Relaxed point defects in Ag2GeSeS2 (Cmc21)

Each is one defect in a periodic cell, named by the atoms that it adds and removes. Nearby atoms may have rearranged, and its site needn't be the most stable one. Unless it was free, the lattice is the bulk crystal's, which may come from another functional.

One S vacancy (Ag16Ge8S15Se8, charge -2), relaxed in r2SCAN:
47
Lattice="0 7.1092 -6.6564 0 7.1092 6.6564 11.9394 0 0" pbc="T T T"
S 4.301 4.798 -4.355
Se 6.02 8.167 -4.444
S 9.839 8.493 -4.378
Se 0.009 4.84 -4.155
S 7.938 4.915 -4.156
Ge 0.115 8.904 -4.232
Ge 6.065 5.883 -3.609
Ag 9.934 6.306 -3.207
Ag 8.058 9.836 -3.195
Ag 2.335 5.427 -3.099
Ag 4.553 9.971 -3.111
Se 0.304 9.501 -1.897
Se 11.871 2.519 -1.092
Se 5.945 5.986 -1.13
S 10.161 12.831 -0.972
S 7.613 2.313 -0.939
S 4.061 9.189 -0.837
S 7.869 9.255 -0.761
S 1.795 12.971 -0.795
S 1.859 5.879 -0.725
S 10.079 5.897 -0.711
S 3.854 2.023 -0.617
Ge 5.851 1.189 -0.256
Ge 5.977 8.273 -0.258
Ag 3.799 11.642 -0.282
Ag 9.658 0.914 -0.198
Ge 11.926 4.787 -0.242
Ag 10.512 8.46 -0.226
Ge 0.02 11.541 -0.212
Ag 3.869 4.469 -0.083
Ag 8.042 4.611 0.029
Ag 8.167 11.69 -0.047
Ag 1.606 8.353 0.055
Ag 1.451 0.758 0.602
Se 0.04 4.392 2.096
Se 5.846 8.26 2.233
S 10.167 8.552 2.324
S 4.07 5.015 2.463
S 7.835 5.036 2.511
S 1.785 8.579 2.523
Ge 5.948 6.006 3.065
Ge 11.894 9.691 3.137
Ag 10.197 6.142 3.215
Ag 8.039 9.566 3.187
Ag 1.705 6.125 3.36
Ag 3.795 9.741 3.592
Se 6.001 6.04 5.538

One S vacancy (Ag16Ge8S15Se8, charge -1, atomic moments summing to 0.7 μB), relaxed in r2SCAN:
47
Lattice="0 7.1092 -6.6564 0 7.1092 6.6564 11.9394 0 0" pbc="T T T"
S 4.295 4.783 -4.361
Se 5.958 8.157 -4.442
Se 11.931 4.713 -4.341
S 9.922 8.532 -4.278
S 7.925 4.917 -4.144
Ge 0.175 9.027 -4.148
Ge 6.046 5.887 -3.608
Ag 9.985 6.244 -3.304
Ag 2.259 5.35 -3.158
Ag 7.929 9.763 -3.243
Ag 4.609 10.025 -3.048
Se 0.227 9.676 -1.631
Se 11.864 2.515 -1.104
Se 5.943 5.994 -1.132
S 7.676 2.26 -0.884
S 10.116 12.848 -0.949
S 1.839 5.866 -0.798
S 10.086 5.869 -0.801
S 4.053 9.194 -0.821
S 7.858 9.253 -0.783
S 1.83 13.057 -0.775
S 3.884 2.052 -0.639
Ge 5.867 1.185 -0.254
Ge 11.918 4.786 -0.251
Ge 5.97 8.275 -0.253
Ag 3.854 11.661 -0.274
Ge 0.043 11.751 -0.321
Ag 10.401 8.368 -0.166
Ag 9.738 0.924 -0.06
Ag 3.881 4.507 -0.101
Ag 8.026 4.614 -0.021
Ag 8.088 11.659 -0.006
Ag 1.63 8.289 0.052
Ag 1.52 0.953 0.561
Se 0.045 4.459 2.115
Se 5.879 8.26 2.231
S 4.088 5.003 2.439
S 10.116 8.476 2.369
S 7.817 4.983 2.478
S 1.806 8.517 2.529
Ge 5.961 6.005 3.046
Ge 11.886 9.575 3.102
Ag 10.087 6.066 3.21
Ag 1.84 6.093 3.345
Ag 8.017 9.599 3.252
Ag 3.823 9.712 3.559
Se 6.005 6.036 5.524

One Se vacancy (Ag16Ge8S16Se7, charge +2), loosely relaxed in r2SCAN:
47
Lattice="0 7.1092 -6.6564 0 7.1092 6.6564 11.9394 0 0" pbc="T T T"
Se 5.995 8.192 -4.455
Se 11.93 4.763 -4.367
Ge 0.099 9.366 -4.368
S 10.069 8.513 -4.261
S 4.179 4.874 -4.222
S 7.839 4.908 -4.174
S 2.007 8.489 -3.925
Ge 5.99 5.939 -3.608
Ag 2.128 6.032 -3.414
Ag 9.842 6.191 -3.392
Ag 7.926 9.664 -3.284
Ag 4.171 9.768 -3.232
Se 11.797 2.444 -1.164
Se 5.969 6.009 -1.145
S 10.082 12.614 -1.05
S 1.89 5.658 -0.95
S 10.049 5.705 -0.944
S 4.056 2.132 -0.795
S 7.804 2.152 -0.796
S 4.091 9.276 -0.791
S 7.863 9.28 -0.82
S 1.882 13.002 -0.838
Ge 11.93 4.749 -0.365
Ge 5.934 1.135 -0.258
Ge 5.983 8.266 -0.282
Ag 9.724 0.686 -0.061
Ag 3.971 11.686 -0.05
Ag 4.009 4.527 -0.026
Ag 7.941 4.547 -0.02
Ag 7.891 11.662 0.017
Ge 0.012 12.352 -0.033
Ag 1.83 1.311 0.193
Ag 2.326 7.736 0.212
Ag 9.63 7.775 0.217
Se 0.059 4.634 2.089
Se 5.993 8.213 2.184
S 7.835 4.9 2.476
S 4.123 4.952 2.456
S 1.928 8.571 2.49
S 10.043 8.602 2.478
Ge 5.99 5.964 3.032
Ge 0.026 9.479 3.018
Ag 9.893 6.198 3.102
Ag 2.066 6.177 3.272
Ag 4.069 9.693 3.417
Ag 7.885 9.7 3.414
Se 5.966 5.999 5.503

One Se vacancy (Ag16Ge8S16Se7, charge -2), relaxed in r2SCAN:
47
Lattice="0 7.1092 -6.6564 0 7.1092 6.6564 11.9394 0 0" pbc="T T T"
Se 5.97 8.222 -4.434
S 1.809 8.647 -4.263
S 10.128 8.641 -4.309
S 4.115 4.941 -4.204
S 7.825 4.937 -4.199
Ge 5.971 5.952 -3.623
Ag 1.987 6.277 -3.559
Ag 9.946 6.282 -3.584
Ge 11.922 9.649 -3.28
Ag 3.878 9.705 -3.344
Ag 8.065 9.663 -3.327
Se 0.019 2.512 -1.105
Se 5.97 5.994 -1.134
S 1.849 5.819 -1.014
S 10.102 5.797 -1.04
S 10.208 12.589 -0.976
S 1.741 12.595 -0.947
S 7.892 2.13 -0.755
S 4.117 9.29 -0.839
S 7.851 9.281 -0.82
S 4.045 2.107 -0.749
Ge 0.005 11.126 -0.397
Ge 5.975 1.183 -0.259
Ge 0.008 4.806 -0.306
Ge 5.979 8.276 -0.28
Ag 3.854 4.548 -0.059
Ag 3.901 11.726 -0.066
Ag 8.064 11.719 -0.058
Ag 10.107 0.628 0.007
Ag 8.082 4.58 -0.035
Ag 1.829 0.614 0.071
Ag 2.155 7.921 0.196
Ag 9.803 7.873 0.208
Se 11.937 4.756 2.062
Se 5.966 8.24 2.205
Se 0.008 11.84 2.191
S 4.102 4.979 2.455
S 7.845 4.958 2.478
S 1.866 8.599 2.541
S 10.078 8.623 2.529
Ge 5.976 5.959 3.024
Ge 0.009 9.68 3.112
Ag 1.898 6.192 3.315
Ag 10.024 6.217 3.289
Ag 7.944 9.734 3.445
Ag 3.971 9.75 3.457
Se 5.982 6.031 5.517

One Se vacancy (Ag16Ge8S16Se7, charge +1, atomic moments summing to 0.7 μB), loosely relaxed in r2SCAN:
47
Lattice="0 7.1092 -6.6564 0 7.1092 6.6564 11.9394 0 0" pbc="T T T"
Se 11.91 4.765 -4.416
Se 5.949 8.173 -4.422
S 10.017 8.605 -4.19
S 4.098 4.89 -4.102
S 7.801 4.881 -4.125
S 1.881 8.606 -4.044
Ge 5.953 5.929 -3.571
Ag 1.991 6.189 -3.51
Ag 9.87 6.215 -3.511
Ag 4.041 9.755 -3.286
Ag 7.858 9.684 -3.23
S 10.051 12.605 -1.199
Se 6.012 6.038 -1.102
S 1.883 5.732 -1.009
S 10.066 5.658 -1.033
S 1.86 12.756 -1
S 4.156 2.179 -0.759
S 4.141 9.338 -0.812
S 7.897 9.314 -0.76
S 7.94 2.03 -0.738
Se 0.068 2.416 -0.693
Ge 0.021 4.815 -0.308
Ge 6.009 8.308 -0.251
Ge 6.007 1.128 -0.241
Ag 8.017 4.462 -0.081
Ag 3.962 4.615 -0.05
Ge 11.871 12.664 0.007
Ag 2.403 7.801 0.122
Ag 3.967 11.723 0.083
Ag 7.986 11.763 0.053
Ag 9.732 0.37 0.233
Ag 2.339 0.649 0.215
Ag 9.612 7.69 0.186
Ge 0.012 2.346 1.86
Se 0.002 4.763 2.114
Se 5.98 8.232 2.222
S 7.77 4.88 2.43
S 1.87 8.573 2.418
S 10.044 8.631 2.428
S 4.087 4.964 2.452
Ge 5.953 5.963 3.027
Ag 9.805 6.24 2.98
Ge 0.005 9.521 3.108
Ag 2.03 6.236 3.219
Ag 3.954 9.623 3.431
Ag 7.953 9.665 3.48
Se 5.945 5.991 5.512

One Se vacancy (Ag16Ge8S16Se7, charge -1, atomic moments summing to 0.7 μB), loosely relaxed in r2SCAN:
47
Lattice="0 7.1092 -6.6564 0 7.1092 6.6564 11.9394 0 0" pbc="T T T"
Se 5.976 8.23 -4.442
S 4.118 4.947 -4.232
S 7.828 4.933 -4.216
S 10.162 8.561 -4.179
S 1.802 8.556 -4.109
Ge 5.974 5.949 -3.642
Ag 1.943 6.149 -3.524
Ag 9.979 6.179 -3.535
Ag 8.076 9.613 -3.307
Ge 11.936 9.629 -3.269
Ag 3.887 9.669 -3.332
Se 5.976 6.023 -1.152
Se 0.016 2.466 -1.147
S 10.099 5.724 -1.025
S 1.839 5.755 -1.011
S 1.756 12.804 -0.872
S 10.177 12.775 -0.911
S 4.079 2.177 -0.785
S 7.864 2.175 -0.803
S 4.11 9.293 -0.819
S 7.87 9.286 -0.793
Ge 0.003 11.401 -0.516
Ge 5.974 1.19 -0.262
Ge 0.006 4.743 -0.309
Ge 5.984 8.285 -0.276
Ag 3.837 11.711 -0.103
Ag 8.091 11.714 -0.09
Ag 10.008 0.9 0.001
Ag 3.893 4.619 -0.013
Ag 8.036 4.599 0.009
Ag 1.929 0.933 0.08
Ag 9.769 7.807 0.186
Ag 2.2 7.857 0.173
Se 0.017 4.714 2.079
Se 11.935 11.769 2.089
Se 5.959 8.21 2.207
S 4.094 4.949 2.492
S 7.835 4.912 2.51
S 1.869 8.551 2.501
S 10.081 8.551 2.5
Ge 5.971 5.937 3.045
Ge 0.005 9.6 3.039
Ag 10.01 6.128 3.282
Ag 1.918 6.15 3.334
Ag 3.959 9.741 3.389
Ag 7.953 9.7 3.363
Se 5.971 6.03 5.529

One Ag vacancy (Ag15Ge8S16Se8, charge -1), loosely relaxed in r2SCAN:
47
Lattice="0 7.1092 -6.6564 0 7.1092 6.6564 11.9394 0 0" pbc="T T T"
Se 5.973 8.201 -4.474
S 1.826 8.472 -4.37
S 4.104 4.913 -4.189
S 7.824 4.916 -4.169
S 10.081 8.48 -4.195
Ge 5.959 5.94 -3.631
Ge 0.039 9.458 -3.646
Ag 9.959 6.096 -3.37
Ag 2.005 6.194 -3.363
Ag 3.863 9.613 -3.404
Ag 7.977 9.648 -3.341
Se 0.221 2.424 -1.106
Se 5.933 6.02 -1.145
Se 11.911 9.563 -1.148
S 10.091 5.715 -0.866
S 1.859 5.756 -0.855
S 4.114 9.321 -0.877
S 4.05 2.091 -0.8
S 7.878 2.17 -0.831
S 7.831 9.292 -0.836
S 10.086 12.843 -0.836
S 1.818 12.995 -0.752
Ge 5.966 1.208 -0.315
Ge 0.015 4.685 -0.305
Ge 5.959 8.286 -0.294
Ge 0.041 11.844 -0.311
Ag 10.084 1.059 -0.063
Ag 3.877 11.709 -0.055
Ag 3.92 4.463 -0.029
Ag 7.952 4.567 -0.029
Ag 1.997 8.135 -0.016
Ag 9.937 8.087 0.007
Ag 7.976 11.679 -0.017
Se 0.009 4.635 2.18
Se 5.943 8.199 2.185
Se 0.023 11.728 2.185
S 4.098 4.924 2.477
S 7.822 4.919 2.476
S 1.852 8.459 2.483
S 10.084 8.474 2.504
Ge 5.958 5.932 3.046
Ge 0.008 9.492 3.097
Ag 9.951 6.083 3.32
Ag 7.957 9.648 3.323
Ag 1.99 6.104 3.419
Ag 3.935 9.665 3.397
Se 5.979 6.03 5.514

One Ge vacancy (Ag16Ge7S16Se8, charge -4), relaxed in r2SCAN:
47
Lattice="0 7.1092 -6.6564 0 7.1092 6.6564 11.9394 0 0" pbc="T T T"
Se 0.002 4.734 -4.434
Se 5.804 8.125 -4.445
S 4.188 4.749 -4.164
S 7.846 4.832 -4.157
S 10.179 8.73 -4.114
S 1.703 8.592 -3.96
Ag 2.27 6.275 -3.654
Ge 5.993 5.874 -3.6
Ag 9.722 6.428 -3.542
Ag 7.949 9.378 -3.427
Ag 3.689 9.832 -3.365
Se 0.027 9.68 -1.375
Se 0.034 2.559 -1.14
Se 5.994 6.021 -1.112
S 1.87 5.844 -1
S 10.098 5.825 -0.985
S 10.121 12.837 -0.988
S 4.095 9.285 -0.862
S 7.86 9.292 -0.861
S 1.787 12.89 -0.93
S 4.069 2.138 -0.738
S 7.88 2.139 -0.734
Ge 5.977 1.175 -0.258
Ge 0.029 4.86 -0.258
Ge 5.981 8.346 -0.288
Ge 11.928 11.698 -0.272
Ag 1.742 8.207 -0.061
Ag 10.234 8.215 -0.064
Ag 3.846 11.686 -0.061
Ag 8.054 11.687 -0.052
Ag 3.841 4.589 -0.038
Ag 8.123 4.584 0.035
Ag 9.964 0.548 0.446
Ag 1.924 0.675 0.462
Se 0.034 4.415 2.017
Se 6.03 8.209 2.201
S 4.088 5.025 2.475
S 1.841 8.519 2.455
S 10.125 8.521 2.465
S 7.859 4.832 2.568
Ge 6.016 5.91 3.029
Ag 10.237 6.035 3.099
Ge 0.019 9.607 3.111
Ag 1.616 6.094 3.189
Ag 3.963 9.501 3.435
Ag 8.031 9.588 3.443
Se 5.959 6.013 5.542

One Ge vacancy (Ag16Ge7S16Se8, charge -3, atomic moments summing to 0.7 μB), relaxed in r2SCAN:
47
Lattice="0 7.1092 -6.6564 0 7.1092 6.6564 11.9394 0 0" pbc="T T T"
Se 5.919 8.16 -4.402
S 10.251 8.706 -4.216
S 4.134 4.822 -4.13
S 7.816 4.836 -4.122
S 1.655 8.683 -4.131
Ge 5.969 5.895 -3.566
Ag 2.219 6.41 -3.576
Ag 9.708 6.447 -3.598
Ag 8.099 9.411 -3.304
Ag 3.743 9.608 -3.267
Se 0.006 9.645 -1.387
Se 0.026 2.582 -1.16
S 10.088 5.852 -1.05
Se 5.973 6.011 -1.083
S 1.883 5.877 -1.03
S 1.808 12.824 -0.992
S 10.125 12.801 -1.014
S 4.097 9.304 -0.775
S 7.859 9.289 -0.788
S 4.051 2.12 -0.712
S 7.874 2.136 -0.707
Ge 0.019 4.886 -0.329
Ge -0.001 11.68 -0.302
Ge 5.966 1.159 -0.232
Ge 5.975 8.322 -0.249
Ag 3.814 4.585 -0.013
Ag 8.137 4.616 0.013
Ag 1.714 8.215 -0.019
Ag 10.232 8.198 -0.031
Ag 3.891 11.741 -0.02
Ag 8.062 11.705 -0.008
Ag 9.842 0.582 0.326
Ag 2.037 0.571 0.403
Se 0.022 4.475 1.951
Se 5.977 8.16 2.238
Se 0.002 11.842 2.173
S 7.865 4.836 2.547
S 4.08 4.889 2.513
S 1.842 8.535 2.473
S 10.109 8.534 2.472
Ge 5.985 5.848 3.027
Ag 1.665 6.094 3.123
Ag 10.229 6.056 3.081
Ge 0.007 9.616 3.099
Ag 3.942 9.566 3.462
Ag 8.007 9.574 3.455
Se 5.98 6.006 5.547

One interstitial S atom (Ag16Ge8S17Se8, charge -2), loosely relaxed in r2SCAN:
49
Lattice="0 7.1092 -6.6564 0 7.1092 6.6564 11.9394 0 0" pbc="T T T"
Se 6.096 8.244 -4.507
S 10.205 8.431 -4.347
S 4.166 5.043 -4.245
S 1.939 8.432 -4.233
S 7.884 4.932 -3.925
Ge 0.093 9.494 -3.683
Ge 6.025 5.993 -3.597
Ag 10.229 6.029 -3.596
Ag 8.22 9.73 -3.513
Ag 4.032 9.599 -3.416
Ag 2.059 6.126 -3.202
Se 11.876 9.52 -1.228
Se 0.163 2.613 -1.064
Se 5.856 6.004 -1.126
S 10.204 5.628 -1.034
S 7.793 9.156 -1.04
S 4.125 2.119 -0.877
S 7.886 2.179 -0.877
S 4.147 9.407 -0.907
S 1.858 12.727 -0.804
S 1.996 5.915 -0.714
S 9.955 12.5 -0.53
Ge 6.021 1.146 -0.339
Ge 5.923 8.272 -0.342
Ag 9.999 0.82 -0.242
Ag 8.009 4.608 -0.184
Ge 0.169 4.786 -0.23
Ag 1.956 0.9 -0.069
Ag 1.975 8.366 -0.067
Ge -0.001 11.728 -0.097
Ag 4.105 11.826 -0.087
Ag 9.842 7.755 -0.045
Ag 3.924 4.436 0.061
Ag 8.233 10.997 0.505
S 9.952 9.318 1.819
Se 5.793 8.208 2.14
Se 11.866 4.645 2.189
S 7.733 4.958 2.333
Se 0.34 11.622 2.307
S 1.959 8.501 2.416
S 4.027 4.912 2.542
Ag 9.316 6.788 2.62
Ge 5.882 5.946 3.023
Ge 11.855 9.136 3.117
Ag 1.833 6.153 3.347
Ag 7.901 9.377 3.289
Ag 3.845 9.879 3.349
S 11.172 7.255 4.115
Se 6.192 6 5.479

One interstitial S atom (Ag16Ge8S17Se8, charge -1, atomic moments summing to 0.8 μB), loosely relaxed in r2SCAN:
49
Lattice="0 7.1092 -6.6564 0 7.1092 6.6564 11.9394 0 0" pbc="T T T"
Se 6.048 8.23 -4.49
S 10.177 8.397 -4.382
S 4.144 5.005 -4.213
S 1.924 8.445 -4.241
S 7.865 4.914 -3.901
Ge 0.058 9.463 -3.699
Ge 6 5.977 -3.581
Ag 10.202 6.013 -3.586
Ag 8.177 9.687 -3.528
Ag 3.998 9.666 -3.439
Ag 2.077 6.162 -3.19
Se 11.84 9.518 -1.234
Se 0.228 2.615 -1.09
Se 5.862 6.009 -1.111
S 10.151 5.621 -1.036
S 7.799 9.2 -1.022
S 4.162 2.13 -0.867
S 4.152 9.408 -0.924
S 7.939 2.147 -0.833
S 1.884 12.687 -0.825
S 1.964 5.886 -0.714
S 9.963 12.558 -0.526
Ag 10.252 0.845 -0.314
Ge 6.05 1.136 -0.319
Ge 5.928 8.28 -0.342
Ge 0.113 4.802 -0.246
Ag 2.036 0.845 -0.062
Ag 7.97 4.575 -0.13
Ag 9.803 7.78 -0.081
Ag 1.992 8.36 -0.12
Ge 0.013 11.728 -0.119
Ag 4.139 11.806 -0.048
Ag 3.924 4.444 0.079
Ag 8.222 11.052 0.514
S 9.946 9.299 1.862
Se 5.819 8.227 2.144
Se 11.785 4.607 2.161
Se 0.347 11.654 2.289
S 7.735 4.966 2.383
S 1.92 8.484 2.371
S 3.987 4.981 2.551
Ag 9.341 6.812 2.606
Ge 5.874 5.97 3.038
Ge 11.869 9.224 3.1
Ag 1.716 6.16 3.333
Ag 7.9 9.382 3.344
Ag 3.856 9.8 3.341
S 11.289 7.207 4.085
Se 6.19 5.998 5.492

One interstitial Se atom (Ag16Ge8S16Se9, charge -2), loosely relaxed in r2SCAN:
49
Lattice="0 7.1092 -6.6564 0 7.1092 6.6564 11.9394 0 0" pbc="T T T"
S 7.768 5.037 -4.352
Se 5.843 8.203 -4.404
S 10.216 8.578 -4.328
S 4.142 4.778 -4.18
S 2.011 8.286 -3.977
Ge 5.909 5.932 -3.633
Ge 0.181 9.419 -3.514
Ag 8.011 9.576 -3.49
Ag 1.981 5.832 -3.355
Ag 9.851 6.406 -3.43
Ag 3.917 9.803 -3.229
Ag 8.128 3.2 -2.799
S 9.946 4.879 -1.512
Se 5.793 6.018 -1.149
Se 11.871 9.562 -1.095
S 7.726 9.272 -0.971
S 4.16 2.075 -0.852
Se 0.4 2.634 -0.929
S 1.96 5.761 -0.868
S 1.942 12.897 -0.877
S 10.213 12.901 -0.92
Ag 9.243 7.357 -0.827
S 4.043 9.345 -0.743
S 7.881 2.171 -0.558
Ge 5.885 8.286 -0.267
Ge 0.11 11.819 -0.311
Ge 6.019 1.116 -0.216
Ag 10.256 1.119 -0.238
Ge 11.854 5.082 -0.19
Ag 8.214 11.597 -0.163
Ag 7.904 4.824 -0.012
Ag 1.905 8.102 0.05
Ag 4.037 11.768 -0.031
Ag 3.836 4.365 0.052
Ag 2.079 0.95 0.201
Se 11.081 7.041 0.906
Se 11.878 11.785 2.142
Se 6.211 8.213 2.19
Se 0.174 4.472 2.308
S 7.863 4.902 2.484
S 4.107 5.004 2.489
S 1.868 8.613 2.578
Ge 6.012 5.955 3.026
S 9.969 8.788 3.018
Ag 9.976 6.189 3.221
Ag 1.931 6.219 3.284
Ag 4.14 9.455 3.313
Ge 0.022 9.608 3.327
Se 6.101 5.981 5.515

One interstitial Se atom (Ag16Ge8S16Se9, charge -1, atomic moments summing to 0.7 μB), loosely relaxed in r2SCAN:
49
Lattice="0 7.1092 -6.6564 0 7.1092 6.6564 11.9394 0 0" pbc="T T T"
Se 5.855 8.195 -4.412
S 7.776 5 -4.328
S 10.18 8.601 -4.331
S 4.137 4.798 -4.191
S 1.98 8.319 -3.983
Ge 5.914 5.93 -3.628
Ag 9.826 6.394 -3.484
Ge 0.138 9.421 -3.524
Ag 7.977 9.605 -3.465
Ag 1.984 5.847 -3.366
Ag 3.928 9.793 -3.239
Ag 8.153 3.156 -2.79
S 9.952 4.91 -1.484
Se 5.808 6.007 -1.144
Se 11.827 9.584 -1.116
S 7.724 9.262 -0.952
Se 0.404 2.608 -0.934
S 1.895 5.79 -0.872
Ag 9.191 7.302 -0.853
S 1.929 12.882 -0.866
S 10.189 12.908 -0.924
S 4.152 2.105 -0.842
S 4.025 9.311 -0.757
S 7.881 2.172 -0.547
Ge 5.874 8.275 -0.261
Ge 0.086 11.829 -0.309
Ge 6.005 1.124 -0.222
Ag 10.244 1.116 -0.231
Ge 11.847 5.024 -0.17
Ag 8.179 11.606 -0.159
Ag 3.831 4.426 0.026
Ag 7.886 4.785 0.017
Ag 1.847 8.133 0.044
Ag 4.03 11.729 -0.044
Ag 2.108 0.925 0.208
Se 11.075 7.128 0.886
Se 6.2 8.221 2.192
Se 11.857 11.77 2.153
Se 0.212 4.502 2.303
S 7.911 4.931 2.507
S 4.149 4.994 2.479
S 1.896 8.613 2.568
Ge 6.041 5.969 3.03
S 10.003 8.709 3.039
Ag 10.162 6.149 3.182
Ag 2.016 6.235 3.311
Ag 4.145 9.499 3.325
Ge 0.063 9.597 3.324
Se 6.075 5.99 5.516

One interstitial Ag atom (Ag17Ge8S16Se8, charge +1), loosely relaxed in r2SCAN:
49
Lattice="0 7.1092 -6.6564 0 7.1092 6.6564 11.9394 0 0" pbc="T T T"
Se 5.852 8.101 -4.466
S 7.803 4.873 -4.185
S 1.806 8.432 -4.209
S 10.023 8.524 -4.217
S 4.069 4.861 -4.123
Ge 5.936 5.853 -3.576
Ge 11.913 9.48 -3.638
Ag 9.889 6.105 -3.545
Ag 2.002 6.124 -3.287
Ag 7.869 9.491 -3.312
Ag 3.871 9.637 -3.345
Se 11.801 2.471 -1.164
Se 0.082 9.555 -1.166
Se 6.189 5.981 -1.107
S 10.424 5.987 -1.057
Se 5.793 12.938 -1.104
S 7.71 1.939 -0.862
S 4.03 2.088 -0.853
S 4.034 9.192 -0.871
S 10.064 12.767 -0.923
S 2.069 5.576 -0.839
S 7.743 9.318 -0.831
S 1.849 12.851 -0.82
Ge 5.817 0.958 -0.288
Ge 0.13 4.715 -0.323
Ge 5.905 8.235 -0.282
Ge 0.002 11.801 -0.305
Ag 1.837 1.036 -0.054
Ag 9.898 0.846 0.005
Ag 4.262 4.455 -0.034
Ag 1.987 7.924 -0.014
Ag 9.938 8.363 -0.027
Ag 7.946 11.698 -0.012
Ag 3.802 11.501 0.077
Ag 8.704 5.808 0.605
Ag 7.084 3.578 0.791
Se 0.021 4.627 2.145
Se 5.929 8.211 2.208
Se 0.024 11.753 2.161
S 4.038 4.89 2.441
S 1.791 8.433 2.454
S 10.016 8.53 2.477
S 7.748 4.968 2.702
Ge 11.91 9.505 3.03
Ge 5.798 5.991 3.108
Ag 10.094 6.156 3.262
Ag 3.876 9.592 3.318
Ag 1.955 6.091 3.361
Ag 7.928 9.682 3.383

One interstitial Ge atom (Ag16Ge9S16Se8, charge +2), loosely relaxed in r2SCAN:
49
Lattice="0 7.1092 -6.6564 0 7.1092 6.6564 11.9394 0 0" pbc="T T T"
Se 5.961 8.185 -4.409
S 7.822 4.884 -4.18
S 10.131 8.365 -4.218
S 1.888 8.466 -4.19
S 4.125 4.902 -4.12
Ge 5.985 5.908 -3.572
Ge 0.062 9.488 -3.593
Ag 10.003 5.892 -3.541
Ag 8.019 9.657 -3.402
Ag 2.087 6.151 -3.283
Ag 3.948 9.684 -3.305
Se 0.131 2.466 -1.169
S 10.303 5.84 -1.053
Se 5.932 6.011 -1.095
Se 0.033 9.507 -1.145
S 4.153 2.107 -0.864
S 7.815 9.266 -0.91
S 10.081 12.698 -0.851
S 1.882 12.812 -0.896
S 7.852 2.084 -0.798
S 2.011 5.719 -0.814
S 4.098 9.339 -0.833
Ag 10.136 0.86 -0.261
Ge 0.14 4.739 -0.321
Ge 5.929 8.293 -0.294
Ge 0.059 11.768 -0.306
Ge 5.949 1.061 -0.198
Ag 2.072 0.904 0.009
Ag 4.02 4.412 0.014
Ag 2.047 8.093 -0.018
Ag 9.904 8.139 -0.044
Ag 7.945 11.585 0.005
Ag 3.949 11.69 0.066
Ag 8.187 5.57 0.156
Ge 9.241 3.16 0.906
Se 11.874 4.623 2.156
Se 6.016 8.226 2.201
Se 0.163 11.723 2.151
S 10.094 8.507 2.445
S 4.089 4.915 2.469
S 1.888 8.422 2.469
S 7.815 4.996 2.57
Ge 0.049 9.471 2.999
Ge 5.873 5.99 3.089
Ag 1.957 6.058 3.283
Ag 3.969 9.616 3.296
Ag 9.975 6.221 3.387
Ag 8.031 9.676 3.351
Se 5.964 5.949 5.557

One interstitial Ge atom (Ag16Ge9S16Se8, charge +1, atomic moments summing to 0.7 μB), loosely relaxed in r2SCAN:
49
Lattice="0 7.1092 -6.6564 0 7.1092 6.6564 11.9394 0 0" pbc="T T T"
Se 5.925 8.19 -4.374
S 10.179 8.33 -4.222
S 1.911 8.458 -4.241
S 7.827 4.883 -4.112
S 4.111 4.896 -4.021
Ge 0.083 9.467 -3.621
Ge 5.982 5.921 -3.537
Ag 10.032 5.873 -3.524
Ag 8.051 9.568 -3.452
Ag 2.057 6.184 -3.272
Ag 3.92 9.749 -3.35
Se 0.072 2.465 -1.189
Se 0.073 9.498 -1.165
Se 5.923 6.098 -1.085
S 10.314 5.889 -1.033
S 7.836 9.347 -0.962
S 4.189 2.104 -0.89
S 4.056 9.39 -0.888
S 10.082 12.671 -0.927
S 1.879 12.833 -0.853
Se 5.908 13.004 -0.924
S 7.87 2.021 -0.764
S 2.002 5.692 -0.821
Ge 0.12 4.729 -0.311
Ge 5.93 8.416 -0.325
Ge 0.051 11.766 -0.333
Ag 10.136 0.781 -0.175
Ge 5.946 1.017 -0.156
Ag 2.058 0.994 -0.074
Ag 4.041 4.403 -0.008
Ag 2.086 8.058 -0.012
Ag 9.896 8.219 -0.032
Ag 7.964 11.63 0.07
Ag 8.184 5.652 0.153
Ag 3.884 11.654 0.178
Ge 9.214 3.219 0.87
Se 6.069 8.293 2.088
Se 0.169 11.697 2.13
Se 11.917 4.622 2.162
S 4.091 4.95 2.431
S 7.761 4.867 2.491
S 1.9 8.395 2.471
S 10.09 8.48 2.468
Ge 0.058 9.446 2.989
Ge 5.884 6.029 3.145
Ag 2.007 6.037 3.331
Ag 9.865 6.114 3.257
Ag 4.031 9.556 3.252
Ag 8.021 9.654 3.407

S in place of one Ag atom (Ag15Ge8S17Se8, charge +1), relaxed in r2SCAN:
48
Lattice="0 7.1092 -6.6564 0 7.1092 6.6564 11.9394 0 0" pbc="T T T"
S 10.206 8.484 -4.465
Se 6.081 8.107 -4.332
S 4.169 4.749 -4.081
S 7.88 4.871 -4.142
S 2.174 8.535 -4.124
Ge 0.038 9.576 -3.783
Ag 1.966 5.959 -3.619
Ge 6.011 5.817 -3.527
Ag 9.901 6.26 -3.371
Ag 8.187 9.569 -3.309
Ag 4.399 9.877 -3.169
Se 0.041 2.465 -1.259
Se 11.898 9.461 -1.324
S 1.7 5.829 -1.095
Se 6.046 5.958 -1.056
S 10 12.754 -0.976
S 7.708 2.208 -0.898
S 9.95 5.686 -0.927
S 1.809 12.665 -0.942
S 4.097 9.185 -0.825
S 7.788 9.351 -0.809
Ge 11.847 4.714 -0.452
Ag 9.906 0.982 -0.359
Ge 11.87 11.738 -0.441
S 4.029 2.334 -0.321
Ag 9.883 8.073 -0.158
Ge 5.985 8.249 -0.224
Ge 6.02 1.087 -0.102
Ag 3.785 5.088 -0.006
Ag 1.927 8.072 0.014
Ag 7.833 11.773 0
Ag 3.775 11.487 0.105
Ag 8.002 4.46 0.175
S 2.625 1.008 0.543
Se 0.108 4.702 2.023
Se 11.819 11.754 2.041
Se 5.847 8.242 2.259
S 10.085 8.449 2.331
S 1.86 8.569 2.445
S 4.103 4.991 2.489
S 7.825 4.901 2.616
Ge 11.881 9.537 2.971
Ge 5.976 5.991 3.075
Ag 10.02 6.119 3.214
Ag 7.982 9.55 3.212
Ag 2 6.275 3.363
Ag 3.665 9.698 3.824
Se 5.748 6.029 5.578
